Relaxed point defects in SrCu2Ga (R-3m)

Each is one defect in a periodic cell, named by the atoms that it adds and removes. Nearby atoms may have rearranged, and its site needn't be the most stable one. Unless it was free, the lattice is the bulk crystal's, which may come from another functional.

One Cu vacancy (Cu23Ga12Sr12), relaxed in r2SCAN:
47
Lattice="8.479 -2.4477 5.3274 8.479 2.4477 -5.3274 2.1198 11.0146 0" pbc="T T T"
Sr 8.482 2.445 -5.126
Cu 6.349 3.675 -3.024
Cu 10.607 3.671 -3.021
Cu 12.714 7.344 -2.998
Cu 8.481 7.362 -3.011
Cu 10.598 11.002 -3.015
Ga 8.478 4.879 -2.744
Ga 12.707 12.243 -2.725
Ga 8.493 12.251 -2.746
Ga 12.735 4.903 -2.641
Ga 10.597 8.543 -2.62
Ga 6.365 8.564 -2.64
Cu 4.258 2.443 -2.313
Cu 12.698 2.447 -2.315
Cu 6.372 6.104 -2.322
Cu 10.588 6.088 -2.309
Cu 8.488 9.82 -2.311
Cu 12.707 9.806 -2.311
Sr 12.716 0.002 -0.005
Sr 2.114 3.669 -0.001
Sr 6.344 3.675 -0.01
Sr 10.614 3.674 -0.008
Sr 14.848 3.671 -0.007
Sr 4.238 7.35 0.004
Sr 8.481 7.33 0.005
Sr 12.718 7.344 0.018
Sr 16.958 7.351 0.001
Sr 6.364 11.014 -0.007
Sr 10.599 10.99 0.003
Cu 6.36 1.22 2.302
Cu 10.602 1.222 2.304
Cu 8.481 4.899 2.308
Cu 12.723 4.895 2.321
Cu 6.376 8.557 2.315
Cu 14.823 8.556 2.313
Cu 10.601 8.566 2.411
Ga 8.476 2.446 2.612
Ga 6.353 -1.222 2.678
Ga 10.602 -1.222 2.689
Ga 12.705 2.456 2.696
Ga 6.352 6.123 2.672
Ga 10.599 6.115 2.679
Cu 8.479 -0.001 3.015
Cu 6.369 3.677 3.006
Cu 10.588 3.673 3.01
Cu 8.488 7.337 3.02
Cu 12.711 7.337 3.029

One interstitial N atom (Cu6Ga3NSr3), relaxed in r2SCAN with the lattice free:
13
Lattice="0 2.3353 -5.3034 0 7.3246 0.1484 6.3579 -3.6623 -0.0742" pbc="T T T"
Sr 2.108 5.972 -5.154
N 2.108 8.418 -5.157
Ga 2.108 1.11 -3.283
Cu 4.228 -0.125 -3.007
Cu 6.346 3.537 -2.933
Cu 2.108 3.575 -2.868
Ga 6.347 1.108 -2.765
Ga 4.227 4.77 -2.691
Cu 0.002 2.327 -2.405
Cu 4.214 2.327 -2.405
Cu 2.108 6.046 -1.867
Sr 4.217 -0.028 -0.074
Sr 6.357 3.635 0

One interstitial Cl atom (ClCu32Ga16Sr16), relaxed in r2SCAN with the lattice free:
65
Lattice="-8.4936 -4.9038 -5.3891 0 -9.8075 5.3891 -8.4936 4.9038 5.3891" pbc="T T T"
Cu -6.377 -3.661 -3.003
Cu -8.5 -7.343 -2.892
Cu -10.628 -3.658 -2.892
Ga -8.51 -9.794 -2.66
Ga -6.382 -6.108 -2.66
Ga -12.756 -2.441 -2.66
Ga -8.5 -2.441 -2.66
Ga -10.628 -6.115 -2.328
Cu -8.499 -4.885 -2.294
Sr -10.628 -11.02 0.036
Sr -6.375 -10.976 0.004
Sr -4.291 -7.367 0.004
Sr -14.876 -3.662 0.036
Sr -6.38 -3.662 0.036
Cl -2.134 -1.211 -0.026
Sr -12.712 -0.001 0.004
Sr -8.544 -0.001 0.004
Sr -12.76 -7.346 0.072
Sr -8.495 -7.346 0.072
Sr -10.628 -3.652 0.072
Cu -4.269 -9.786 2.339
Cu -10.628 1.228 2.339
Cu -12.749 -9.797 2.378
Cu -8.506 -9.797 2.378
Cu -14.877 -6.111 2.378
Cu -10.628 -6.115 2.362
Cu -6.378 -6.111 2.378
Cu -2.134 -6.119 2.386
Cu -12.755 -2.436 2.378
Cu -8.5 -2.436 2.378
Cu -6.385 1.243 2.386
Cu -4.261 -2.439 2.497
Ga -10.628 -8.561 2.716
Ga -6.385 -8.564 2.687
Ga -12.746 -4.891 2.716
Ga -8.509 -4.891 2.716
Ga -4.251 -4.891 2.729
Ga -10.628 -1.215 2.687
Ga -6.379 -1.205 2.729
Cu -6.37 -11.02 3.048
Cu -4.251 -7.349 3.048
Cu -12.747 0.025 3.048
Cu -8.508 0.025 3.048
Cu -10.628 -11.01 3.06
Cu -12.754 -7.342 3.064
Cu -8.502 -7.342 3.064
Cu -14.868 -3.667 3.06
Cu -10.628 -3.66 3.064
Cu -6.388 -3.667 3.06
Cu -2.134 -3.669 3.095
Cu -4.263 0.018 3.095
Sr -16.748 -9.648 5.416
Sr -4.507 -9.648 5.416
Sr -10.628 -6.115 5.37
Sr -6.387 -6.072 5.393
Sr -8.471 -2.463 5.393
Sr -10.628 0.953 5.416
Cu -8.493 -4.882 7.729
Ga -12.767 -7.35 7.923
Ga -8.488 -7.35 7.923
Ga -10.628 -3.644 7.923
Ga -6.377 -3.661 8.076
Cu -10.628 -6.115 8.271
Cu -6.392 -6.116 8.438
Cu -8.511 -2.446 8.438

One interstitial F atom (Cu32FGa16Sr16), relaxed in r2SCAN with the lattice free:
65
Lattice="-8.4694 -4.8898 -5.3694 0 -9.7797 5.3694 -8.4694 4.8898 5.3694" pbc="T T T"
Cu -10.576 -3.662 -3.06
Cu -8.456 -7.341 -3.047
Cu -6.35 -3.671 -3.033
Cu -8.478 -4.894 -2.36
F -12.702 -4.89 -0.088
Sr -6.358 -11.007 0.031
Sr -12.702 -7.255 -0.01
Sr -8.465 -7.336 -0.008
Sr -4.232 -7.325 0.031
Sr -14.75 -3.708 -0.01
Sr -10.654 -3.708 -0.01
Sr -6.365 -3.679 -0.02
Cu -12.702 -9.767 2.323
Cu -8.47 -9.779 2.337
Cu -4.232 -9.78 2.319
Cu -6.352 -6.11 2.337
Cu -2.113 -6.11 2.337
Cu -8.478 -2.451 2.323
Cu -4.232 -2.455 2.309
Cu -10.584 1.219 2.337
Cu -6.358 1.227 2.309
Cu -14.824 -6.115 2.422
Cu -10.579 -6.115 2.422
Cu -12.702 -2.439 2.422
Ga -6.365 -1.231 2.545
Ga -2.1 -1.231 2.545
Ga -8.473 -12.228 2.668
Ga -14.815 -8.557 2.682
Ga -10.589 -8.557 2.682
Ga -6.348 -8.559 2.684
Ga -16.934 -4.886 2.682
Ga -8.469 -4.886 2.682
Ga -4.232 -4.883 2.668
Ga -14.821 -1.226 2.682
Ga -10.583 -1.226 2.682
Cu -4.232 0 2.813
Cu -10.593 -11.01 3.009
Cu -6.355 -11.005 3.024
Cu -12.702 -7.337 3.037
Cu -8.459 -7.339 3.023
Cu -4.232 -7.329 3.024
Ga -12.702 -4.89 2.958
Cu -14.821 -3.666 3.037
Cu -10.582 -3.666 3.037
Cu -6.348 -3.656 3.009
Cu -2.117 -3.656 3.009
Cu -12.702 0.009 3.023
Cu -8.456 -0.004 3.009
Sr -8.485 -9.787 5.349
Sr -4.232 -9.78 5.312
Sr -6.352 -6.093 5.349
Sr -2.113 -6.093 5.349
Sr -10.569 1.211 5.349
Sr -12.702 -9.777 5.362
Sr -10.576 -6.117 5.4
Sr -8.469 -2.446 5.362
Cu -8.464 -4.889 7.706
Ga -4.232 -7.317 7.914
Ga -8.462 -7.338 8.037
Ga -12.702 -7.332 8.053
Ga -10.587 -3.669 8.053
Cu -10.579 -6.115 8.393
Cu -6.341 -6.12 8.379
Cu -8.475 -2.449 8.392
Sr -8.449 -4.898 10.718

One interstitial H atom (Cu32Ga16HSr16), relaxed in r2SCAN with the lattice free:
65
Lattice="-8.4612 -4.8851 -5.3359 0 -9.7702 5.3358 -8.4612 4.8851 5.3359" pbc="T T T"
Cu -8.493 -7.313 -3.051
Cu -10.607 -3.65 -3.043
Cu -6.377 -3.646 -3.047
Cu -8.484 -4.881 -2.365
H -6.377 -8.535 -0.493
Sr -6.377 -10.916 -0.024
Sr -8.439 -7.344 -0.024
Sr -4.315 -7.344 -0.024
Sr -10.594 -3.658 -0.041
Sr -2.159 -3.658 -0.041
Sr -6.377 -3.648 -0.033
Sr -14.838 -3.65 0.071
Cu -12.722 -9.755 2.293
Cu -8.496 -9.759 2.336
Cu -4.257 -9.759 2.336
Cu -14.838 -6.093 2.285
Cu -10.604 -6.094 2.289
Cu -6.377 -6.087 2.336
Cu -2.149 -6.094 2.289
Cu -12.722 -2.428 2.285
Cu -8.493 -2.429 2.293
Cu -4.261 -2.429 2.293
Cu -10.608 1.235 2.293
Cu -6.377 1.235 2.355
Ga -12.722 -4.871 2.542
Ga -14.838 -1.207 2.542
Ga -8.489 -12.2 2.645
Ga -4.265 -12.2 2.645
Ga -10.607 -8.531 2.645
Ga -2.146 -8.531 2.645
Ga -8.495 -4.873 2.645
Ga -4.258 -4.873 2.645
Ga -10.612 -1.21 2.635
Ga -6.377 -1.207 2.649
Ga -2.142 -1.21 2.635
Ga -6.377 -8.535 2.74
Cu -10.61 -10.979 2.982
Cu -6.377 -10.979 2.996
Cu -12.727 -7.302 2.971
Cu -8.494 -7.313 2.996
Cu -4.26 -7.313 2.996
Cu -10.62 -3.652 2.971
Cu -2.134 -3.652 2.971
Cu -6.377 -3.646 2.982
Cu -12.731 0.004 2.971
Cu -8.495 0.012 2.994
Cu -4.259 0.012 2.994
Cu -14.838 -3.65 3.175
Sr -8.489 -9.755 5.333
Sr -4.264 -9.755 5.333
Sr -12.723 -9.74 5.295
Sr -0.03 -9.74 5.295
Sr -10.606 -6.093 5.303
Sr -6.377 -6.096 5.333
Sr -2.147 -6.093 5.303
Sr -8.506 -2.436 5.295
Sr -4.247 -2.436 5.295
Cu -8.492 -4.87 7.629
Ga -8.492 0.014 7.878
Ga -8.491 -7.314 7.984
Ga -4.262 -7.314 7.984
Ga -6.377 -3.645 7.971
Cu -10.604 -6.094 8.318
Cu -6.377 -6.089 8.329
Cu -8.488 -2.417 8.307

One interstitial He atom (Cu32Ga16HeSr16), relaxed in r2SCAN with the lattice free:
65
Lattice="-8.4798 -4.8958 -5.3596 0 -9.7916 5.3596 -8.4798 4.8958 5.3596" pbc="T T T"
Cu -8.488 -7.343 -3.01
Cu -10.603 -3.679 -3.01
Cu -6.362 -3.673 -3.033
Ga -4.247 -2.452 -2.682
Ga -10.603 -6.122 -2.411
Cu -8.485 -4.899 -2.347
Sr -8.478 -7.349 0.003
Sr -10.603 -3.668 0.003
Sr -6.353 -3.668 -0.006
He -2.123 -1.226 0.1
Cu -12.722 -9.796 2.331
Cu -8.484 -9.796 2.331
Cu -4.244 -9.793 2.328
Cu -14.844 -6.12 2.331
Cu -10.603 -6.122 2.313
Cu -6.361 -6.12 2.331
Cu -2.123 -6.123 2.326
Cu -12.725 -2.449 2.331
Cu -8.481 -2.449 2.331
Cu -4.238 -2.447 2.349
Cu -10.603 1.221 2.328
Cu -6.364 1.222 2.326
Ga -8.481 -12.244 2.672
Ga -10.603 -8.57 2.685
Ga -6.363 -8.569 2.676
Ga -2.123 -8.565 2.678
Ga -12.723 -4.897 2.685
Ga -8.482 -4.897 2.685
Ga -4.24 -4.898 2.672
Ga -14.844 -1.223 2.672
Ga -10.603 -1.226 2.676
Ga -6.361 -1.223 2.672
Ga -8.479 2.444 2.678
Cu -10.603 -11.016 3.016
Cu -6.364 -11.017 3.018
Cu -12.723 -7.346 3.01
Cu -8.483 -7.346 3.01
Cu -4.244 -7.345 3.018
Cu -14.842 -3.674 3.016
Cu -10.603 -3.674 3.01
Cu -6.364 -3.674 3.016
Cu -2.123 -3.672 3.013
Cu -12.723 -0.003 3.018
Cu -8.483 -0.003 3.018
Cu -4.241 -0.003 3.013
Sr -10.603 -6.122 5.297
Sr -12.707 -9.795 5.352
Sr -8.499 -9.795 5.352
Sr -16.874 -9.743 5.351
Sr -4.331 -9.743 5.351
Sr -14.836 -6.107 5.352
Sr -6.37 -6.107 5.352
Sr -2.123 -6.134 5.354
Sr -12.732 -2.463 5.352
Sr -8.474 -2.463 5.352
Sr -4.248 -2.453 5.363
Sr -10.603 1.12 5.351
Sr -6.373 1.228 5.354
Cu -8.482 -4.897 7.687
Ga -4.244 -7.348 8.031
Ga -6.363 -3.674 8.035
Ga -8.486 -0.002 8.031
Cu -10.603 -6.122 8.207
Cu -6.362 -6.121 8.377
Cu -8.482 -2.449 8.377
